Relaxed crystal structures

SrLa2O2(O2)2 (C2/m), relaxed in r2SCAN:
{"group": "C2/m", "cell": {"a": 7.237, "b": 3.78, "c": 9.705, "beta": 94.05}, "sites": [["Sr", "2a", 0, 0, 0], ["La", "4i", 0.8194, 0, 0.3407], ["O", "4i", 0.1515, 0, 0.4121], ["O", "4i", 0.3218, 0, 0.1126], ["O", "4i", 0.4886, 0, 0.2089]]}

SrLa2O2(O2)2 (C2/m), relaxed in r2SCAN:
{"group": "C2/m", "cell": {"a": 6.746, "b": 4.162, "c": 10.275, "beta": 105.77}, "sites": [["Sr", "2a", 0, 0, 0], ["La", "4i", 0.3924, 0, 0.6546], ["O", "4i", 0.1053, 0, 0.7831], ["O", "4i", 0.2882, 0, 0.4079], ["O", "4i", 0.3067, 0, 0.8885]]}

Sr3La2Al2O7(O2)2 (I4/mmm), relaxed in r2SCAN:
{"group": "I4/mmm", "cell": {"a": 3.681, "c": 34.219}, "sites": [["Sr", "2b", 0, 0, 0.5], ["Sr", "4e", 0, 0, 0.2007], ["La", "4e", 0, 0, 0.3895], ["Al", "4e", 0, 0, 0.054], ["O", "2a", 0, 0, 0], ["O", "8g", 0, 0.5, 0.0605], ["O", "4e", 0, 0, 0.1242], ["O", "4e", 0, 0, 0.3187], ["O", "4e", 0, 0, 0.2756]]}

Sr3La2Al2O7(O2)2 (C2/c), relaxed in r2SCAN:
{"group": "C2/c", "cell": {"a": 33.735, "b": 3.739, "c": 7.463, "beta": 97.17}, "sites": [["Sr", "4a", 0, 0, 0], ["Sr", "8f", 0.2015, 0.4283, 0.3572], ["La", "8f", 0.1108, -0.0017, 0.062], ["Al", "8f", 0.0552, 0.4995, 0.281], ["O", "4e", 0, 0.4994, 0.25], ["O", "8f", 0.061, -0.0007, 0.2842], ["O", "8f", 0.061, 0.4997, 0.0344], ["O", "8f", 0.124, 0.4965, 0.3206], ["O", "8f", 0.1848, 0.0727, 0.6291], ["O", "8f", 0.223, 0.0827, 0.0863]]}

Sr2La2MgO4(O2)2 (C2/c), relaxed in r2SCAN:
{"group": "C2/c", "cell": {"a": 25.667, "b": 3.821, "c": 7.625, "beta": 99.8}, "sites": [["Sr", "8f", 0.1873, 0.4162, 0.3499], ["La", "8f", 0.0688, -0.0081, 0.0375], ["Mg", "4e", 0, 0.4983, 0.25], ["O", "4e", 0, -0.0019, 0.25], ["O", "4b", 0, 0.5, 0], ["O", "8f", 0.0885, 0.4928, 0.3039], ["O", "8f", 0.1656, 0.0843, 0.6244], ["O", "8f", 0.2133, 0.091, 0.0783]]}

SrLaVO5 (P21/c), relaxed in r2SCAN:
{"group": "P2_1/c", "cell": {"a": 9.682, "b": 7.646, "c": 7.171, "beta": 108.56}, "sites": [["Sr", "4e", 0.1158, 0.1479, 0.4155], ["La", "4e", 0.5195, 0.6291, 0.2243], ["V", "4e", 0.2013, 0.5766, 0.46], ["O", "4e", 0.2109, 0.4261, 0.643], ["O", "4e", 0.1273, 0.4638, 0.2487], ["O", "4e", 0.3848, 0.6275, 0.5028], ["O", "4e", 0.099, 0.752, 0.4625], ["O", "4e", 0.4007, 0.3757, 0.0587]]}

Sr4La4Al7ReO24 (P-43m), relaxed in r2SCAN:
{"group": "P-43m", "cell": {"a": 7.621}, "sites": [["Re", "1a", 0, 0, 0], ["Al", "1b", 0.5, 0.5, 0.5], ["Al", "3c", 0, 0.5, 0.5], ["Al", "3d", 0.5, 0, 0], ["Sr", "4e", 0.2574, 0.2574, 0.2574], ["La", "4e", 0.7354, 0.7354, 0.7354], ["O", "6f", 0.244, 0, 0], ["O", "6g", 0.2512, 0.5, 0.5], ["O", "12h", 0.2474, 0.5, 0]]}

Sr4La4Al6WSiO24 (R3), relaxed in r2SCAN:
{"group": "R3", "cell": {"a": 10.751, "c": 13.157}, "sites": [["W", "3a", 0, 0, 0], ["Si", "3a", 0, 0, 0.5], ["Al", "9b", 0.3333, 0.1667, 0.1667], ["Al", "9b", 0.6666, 0.8336, 0.3332], ["Sr", "3a", 0, 0, 0.2552], ["Sr", "9b", 0.3409, 0.171, 0.915], ["La", "3a", 0, 0, 0.74], ["La", "9b", 0.6526, 0.8245, 0.0864], ["O", "9b", 0.1659, 0.0943, 0.0831], ["O", "9b", 0.8341, 0.9077, 0.917], ["O", "9b", 0.1582, 0.0764, 0.5791], ["O", "9b", 0.8418, 0.9245, 0.4209], ["O", "9b", 1.0027, 0.2457, 0.2479], ["O", "9b", -0.002, 0.7576, 0.7517], ["O", "9b", 0.9977, 0.7432, 0.2526], ["O", "9b", 0.0015, 0.259, 0.748]]}

Sr4La4Al6HfWO24 (C2/m), relaxed in r2SCAN:
{"group": "C2/m", "cell": {"a": 10.976, "b": 10.867, "c": 7.704, "beta": 90.04}, "sites": [["Sr", "8j", 0, 0.2382, 0.2465], ["La", "4i", 0.2293, 0, 0.7525], ["La", "4i", 0.2306, 0, 0.2444], ["Al", "2a", 0, 0, 0], ["Al", "2c", 0, 0, 0.5], ["Al", "4e", 0.25, 0.25, 0], ["Al", "4f", 0.25, 0.25, 0.5], ["Hf", "2b", 0, 0.5, 0], ["W", "2d", 0, 0.5, 0.5], ["O", "4i", 0.003, 0, 0.2507], ["O", "4i", 0.4621, 0, 0.74], ["O", "8j", 0.1222, 0.3777, 0.5346], ["O", "8j", 0.1267, 0.121, 0.9976], ["O", "8j", 0.1289, 0.1219, 0.5028], ["O", "8j", 0.132, 0.3716, 0.9658], ["O", "8j", 0.2333, 0.2651, 0.2549]]}

Sr4La4BeAl5HfReO24 (Cm), relaxed in r2SCAN:
{"group": "Cm", "cell": {"a": 11.011, "b": 10.88, "c": 7.678, "beta": 89.82}, "sites": [["Sr", "4b", 0, 0.2354, 0.245], ["Sr", "4b", -0.0013, 0.2317, 0.766], ["La", "2a", 0.2236, 0, 0.7597], ["La", "2a", 0.7785, 0, 0.2413], ["La", "2a", 0.2343, 0, 0.2527], ["La", "2a", 0.7821, 0, 0.7733], ["Be", "2a", 0.0323, 0, 0.0352], ["Al", "2a", 0.0015, 0, 0.5011], ["Al", "4b", 0.2489, 0.2485, 0.0067], ["Al", "4b", 0.2502, 0.2505, 0.5041], ["Hf", "2a", 0.5004, 0, 0.0041], ["Re", "2a", 0.503, 0, 0.5064], ["O", "2a", 0.006, 0, 0.2517], ["O", "2a", 1.0001, 0, 0.7422], ["O", "2a", 0.4614, 0, 0.7415], ["O", "2a", 0.5398, 0, 0.2678], ["O", "4b", 0.1195, 0.3796, 0.5411], ["O", "4b", 0.883, 0.3803, 0.4687], ["O", "4b", 0.1267, 0.1184, 1.0067], ["O", "4b", 0.8662, 0.1264, 0.0065], ["O", "4b", 0.1314, 0.1224, 0.5033], ["O", "4b", 0.8712, 0.1234, 0.4983], ["O", "4b", 0.128, 0.3687, 0.9707], ["O", "4b", 0.8673, 0.3735, 0.0406], ["O", "4b", 0.2322, 0.2642, 0.2619], ["O", "4b", 0.7654, 0.2678, 0.7469]]}

Sr4La4Al5TaSi2O24 (P-42m), relaxed in r2SCAN:
{"group": "P-42m", "cell": {"a": 7.567, "c": 7.608}, "sites": [["Sr", "4n", 0.2452, 0.2452, 0.2562], ["La", "4n", 0.2411, 0.2411, 0.736], ["Al", "1a", 0, 0, 0], ["Al", "1b", 0.5, 0.5, 0.5], ["Al", "1c", 0, 0, 0.5], ["Al", "2f", 0.5, 0, 0.5], ["Ta", "1d", 0.5, 0.5, 0], ["Si", "2e", 0.5, 0, 0], ["O", "2g", 0, 0, 0.2467], ["O", "2h", 0.5, 0.5, 0.2541], ["O", "4i", 0.2605, 0, 0], ["O", "4j", 0.2475, 0.5, 0.5], ["O", "4k", 0.2502, 0, 0.5], ["O", "4l", 0.24, 0.5, 0], ["O", "4m", 0, 0.5, 0.2357]]}

Sr4La4Al6WSiO24 (Cmmm), relaxed in r2SCAN:
{"group": "Cmmm", "cell": {"a": 10.75, "b": 10.76, "c": 7.602}, "sites": [["Sr", "8o", 0.2443, 0, 0.2579], ["La", "8n", 0, 0.2402, 0.258], ["Al", "2a", 0, 0, 0], ["Al", "2c", 0.5, 0, 0.5], ["Al", "4e", 0.25, 0.25, 0], ["Al", "4f", 0.25, 0.25, 0.5], ["W", "2b", 0.5, 0, 0], ["Si", "2d", 0, 0, 0.5], ["O", "4k", 0, 0, 0.2625], ["O", "4l", 0, 0.5, 0.2492], ["O", "8m", 0.25, 0.25, 0.2504], ["O", "8p", 0.1216, 0.128, 0], ["O", "8p", 0.1236, 0.3745, 0], ["O", "8q", 0.1166, 0.1206, 0.5], ["O", "8q", 0.122, 0.3713, 0.5]]}

Sr4La4Al6WSiO24 (P4mm), relaxed in r2SCAN:
{"group": "P4mm", "cell": {"a": 7.603, "c": 7.61}, "sites": [["Sr", "4d", 0.2579, 0.2579, 0], ["La", "4d", 0.2579, 0.2579, 0.4845], ["Al", "1a", 0, 0, 0.2449], ["Al", "1b", 0.5, 0.5, 0.7488], ["Al", "2c", 0.5, 0, 0.2377], ["Al", "2c", 0.5, 0, 0.7479], ["W", "1a", 0, 0, 0.7495], ["Si", "1b", 0.5, 0.5, 0.2382], ["O", "1a", 0, 0, 0.4965], ["O", "1a", 0, 0, 0.9948], ["O", "1b", 0.5, 0.5, 0.0057], ["O", "1b", 0.5, 0.5, 0.48], ["O", "2c", 0.5, 0, 0.4925], ["O", "2c", 0.5, 0, 0.9932], ["O", "4e", 0.249, 0, 0.74], ["O", "4e", 0.2504, 0, 0.2525], ["O", "4f", 0.2506, 0.5, 0.7333], ["O", "4f", 0.2625, 0.5, 0.2497]]}
